Relaxed surfaces of BaMgH3F (Pnma)

Miller indices refer to the conventional cell with roughly a = 9.6 Å, b = 5.5 Å, c = 7.2 Å. A slab's termination, or an adsorbate's site, needn't be the most stable one. Unless it was free, the lattice is the bulk crystal's, which may come from another functional.

A (210) slab (12 Ba, 12 F, 36 H and 12 Mg atoms), relaxed in r2SCAN with the first 24 atoms held:
72
Lattice="7.1194 0 0 0 14.7835 0 0 0 26.1088" pbc="T T F"
F 1.975 4.507 11.539
F 1.585 11.899 11.539
H 5.835 4.926 12.039
H 4.844 12.318 12.039
Mg 3.914 4.979 12.101
Mg 6.765 12.37 12.101
H 3.925 3.007 12.157
H 6.754 10.399 12.157
H 3.194 6.823 12.3
H 0.366 14.214 12.3
Ba 6.25 1.899 12.837
Ba 4.429 9.291 12.837
Ba 0.869 5.96 13.272
Ba 2.691 13.352 13.272
H 3.925 1.036 13.809
H 6.754 8.428 13.809
Mg 3.205 2.88 14.007
H 3.194 4.852 13.952
Mg 0.355 10.272 14.007
H 0.366 12.244 13.952
H 1.285 2.933 14.07
H 2.275 10.324 14.07
F 5.144 3.352 14.57
F 5.535 10.744 14.57
H 4.707 1.424 8.149
H 5.972 8.816 8.149
F 0.411 3.475 8.639
F 3.149 10.867 8.639
H 0.581 0.643 8.67
H 2.979 8.034 8.67
Mg 6.29 1.938 9.105
Mg 4.389 9.329 9.105
Ba 6.31 5.643 9.482
Ba 4.37 13.035 9.482
Ba 2.729 2.613 9.723
Ba 0.83 10.005 9.723
H 5.327 3.271 10.05
H 5.352 10.662 10.05
H 3.811 5.468 10.111
H 6.868 12.86 10.111
Mg 2.98 7.243 10.412
Mg 0.58 14.634 10.412
F 5.712 0.457 10.493
F 4.967 7.849 10.493
H 1.036 7.165 10.583
H 2.523 14.557 10.583
H 0.712 1.747 10.882
H 2.848 9.139 10.882
H 6.407 6.112 15.227
H 4.272 13.504 15.227
H 6.083 0.694 15.526
H 4.596 8.086 15.526
F 2.152 0.01 15.616
F 1.407 7.402 15.616
Mg 4.14 0.616 15.697
Mg 6.54 8.008 15.697
H 3.308 2.391 15.998
H 0.251 9.783 15.998
H 1.792 4.589 16.059
H 1.768 11.98 16.059
Ba 4.39 5.246 16.386
Ba 6.289 12.638 16.386
Ba 0.81 2.216 16.627
Ba 2.75 9.608 16.627
Mg 0.83 5.921 17.004
Mg 2.73 13.313 17.004
H 6.539 7.216 17.439
H 4.14 14.608 17.439
F 6.709 4.384 17.469
F 3.97 11.776 17.469
H 2.412 6.435 17.96
H 1.147 13.827 17.96

A (110) slab (12 Ba, 12 F, 36 H and 12 Mg atoms), relaxed in r2SCAN with the first 24 atoms held:
72
Lattice="7.1194 0 0 0 11.0578 0 0 0 29.47" pbc="T T F"
Ba 6.25 1.813 12.765
H 3.194 4.969 12.846
F 1.585 7.927 13.114
H 0.366 10.364 13.07
H 4.844 8.487 13.448
Mg 3.205 3.125 13.548
Mg 6.765 8.557 13.49
H 1.285 3.195 13.589
F 5.144 3.756 13.924
H 3.925 1.319 13.967
H 6.754 6.714 14.191
Ba 2.691 9.869 14.272
Ba 4.429 5.891 15.198
H 0.366 9.047 15.279
F 1.975 0.947 15.546
H 3.194 3.384 15.503
H 5.835 1.507 15.881
Mg 3.914 1.577 15.922
Mg 0.355 7.203 15.98
H 2.275 7.273 16.022
H 6.754 5.397 16.4
F 5.535 7.833 16.356
H 3.925 10.792 16.624
Ba 0.869 2.889 16.705
H 1.85 4.853 7.69
F 0.302 1.745 8.272
F 4.992 6.335 8.47
H 4.582 0.05 8.637
Ba 6.56 4.19 8.595
Mg 3.082 5.879 8.603
H 2.554 7.644 8.607
H 3.905 4.082 9.274
H 7.095 9.978 9.296
Mg 6.235 0.652 9.407
Ba 2.66 1.722 9.519
Ba 4.56 8.657 9.946
H 5.486 2.259 10.099
F 1.262 3.858 10.382
H 3.133 6.143 10.613
H 0.669 0.903 10.846
Mg 4.051 4.567 11.111
H 5.83 4.916 11.11
Mg 0.579 10.018 11.104
H 2.493 10.031 11.155
F 5.617 10.789 11.202
H 6.801 8.261 11.494
H 3.695 2.782 11.752
Ba 0.923 5.736 12.08
Ba 6.196 10.025 17.39
H 3.424 1.921 17.718
H 0.318 7.5 17.976
F 1.503 4.971 18.268
H 4.626 5.729 18.315
Mg 3.068 0.136 18.359
Mg 6.54 5.742 18.366
H 1.289 10.845 18.36
H 6.45 3.799 18.624
H 3.986 9.618 18.857
F 5.857 0.845 19.088
H 1.633 2.444 19.371
Ba 2.56 7.103 19.524
Ba 4.459 2.981 19.951
Mg 0.885 4.051 20.063
H 3.215 0.62 20.196
H 0.025 5.782 20.174
H 2.537 4.653 20.833
Ba 0.559 0.513 20.875
H 4.565 8.117 20.863
Mg 4.038 9.882 20.867
F 2.128 9.425 21
F 6.817 2.958 21.198
H 5.269 10.908 21.78

A (211) slab (16 Ba, 16 F, 48 H and 16 Mg atoms), relaxed in r2SCAN with the first 48 atoms held:
96
Lattice="9.0982 0 0 -2.0437 12.9917 0 0 0 29.662" pbc="T T F"
F 1.38 3.065 12.041
H 5.366 6.677 12.096
Ba 5.369 3.866 12.18
F 5.213 9.395 12.219
H 7.989 3.426 12.373
Mg 7.752 1.456 12.524
Mg 6.73 8.034 12.601
H -1.396 9.75 12.556
H 4.754 12.722 12.578
H 2.909 7.497 12.891
Ba 1.224 9.588 13.009
H 3.931 1.203 13.079
H 0.157 0.58 13.342
Ba 0.82 5.187 13.413
H -0.865 7.278 13.53
H 6.388 2.052 13.843
Mg 4.411 6.741 13.821
Mg 5.433 0.327 13.898
H 3.44 5.025 13.866
H 3.153 11.349 14.049
F 5.929 5.38 14.203
Ba 5.773 10.908 14.242
H 5.776 8.098 14.326
F 0.664 11.71 14.381
F 6.951 0.04 15.281
H 1.839 3.652 15.336
Ba 1.842 0.841 15.42
F 1.685 6.37 15.459
H 4.462 0.401 15.613
Mg 3.203 5.009 15.841
H 4.175 6.725 15.796
H 1.227 9.697 15.819
Mg 2.181 11.423 15.764
H -0.618 4.472 16.132
Ba 6.795 6.563 16.249
H -1.64 11.169 16.32
H 3.684 10.547 16.583
Ba 6.391 2.162 16.653
H 4.706 4.253 16.771
H -0.087 2 17.106
Mg 0.884 3.716 17.061
Mg -0.138 10.294 17.138
H 0.817 12.019 17.084
H -0.374 8.324 17.289
F 2.402 2.355 17.443
Ba 2.245 7.883 17.482
H 2.248 5.073 17.566
F 6.235 8.685 17.621
H 2.935 9.857 8.69
F 2.316 6.048 8.92
H -0.29 9.633 8.929
Ba -0.108 6.787 9.161
H 1.089 3.285 9.307
F 1.675 12.357 9.409
Mg 1.409 10.394 9.662
H 7.505 4.582 9.866
H 6.426 11.178 9.932
Mg 2.416 4.447 10.094
Ba 4.183 12.368 10.076
H 3.628 2.993 10.188
Ba 3.818 7.92 10.472
Mg -1.425 10.032 10.531
Mg -0.251 3.434 10.646
H 7.144 8.148 10.599
F 1.227 8.432 10.617
H 8.716 1.447 10.753
H 0.684 5.229 10.867
Ba 2.172 0.894 10.955
H 0.124 11.026 11.046
F 6.244 1.675 11.146
H 2.73 10.526 11.157
H 3.414 5.446 11.277
H 4.2 6.304 18.385
H 4.885 1.224 18.505
F 1.37 10.074 18.516
H 7.491 0.724 18.616
Ba 5.443 10.856 18.707
H 6.93 6.521 18.795
H -1.102 10.303 18.908
F 6.387 3.318 19.045
Mg -1.232 8.316 19.016
Mg -0.059 1.718 19.131
H 0.471 3.601 19.063
Ba 3.796 3.83 19.19
H 3.987 8.757 19.474
Mg 5.199 7.302 19.568
Ba 1.388 12.373 19.586
H 1.188 0.572 19.73
H 0.109 7.168 19.796
Mg 6.206 1.356 20
F 3.896 12.385 20.253
H 6.526 8.465 20.355
Ba 7.723 4.963 20.501
H 7.904 2.117 20.733
F 5.298 5.702 20.742
H 4.68 1.893 20.972
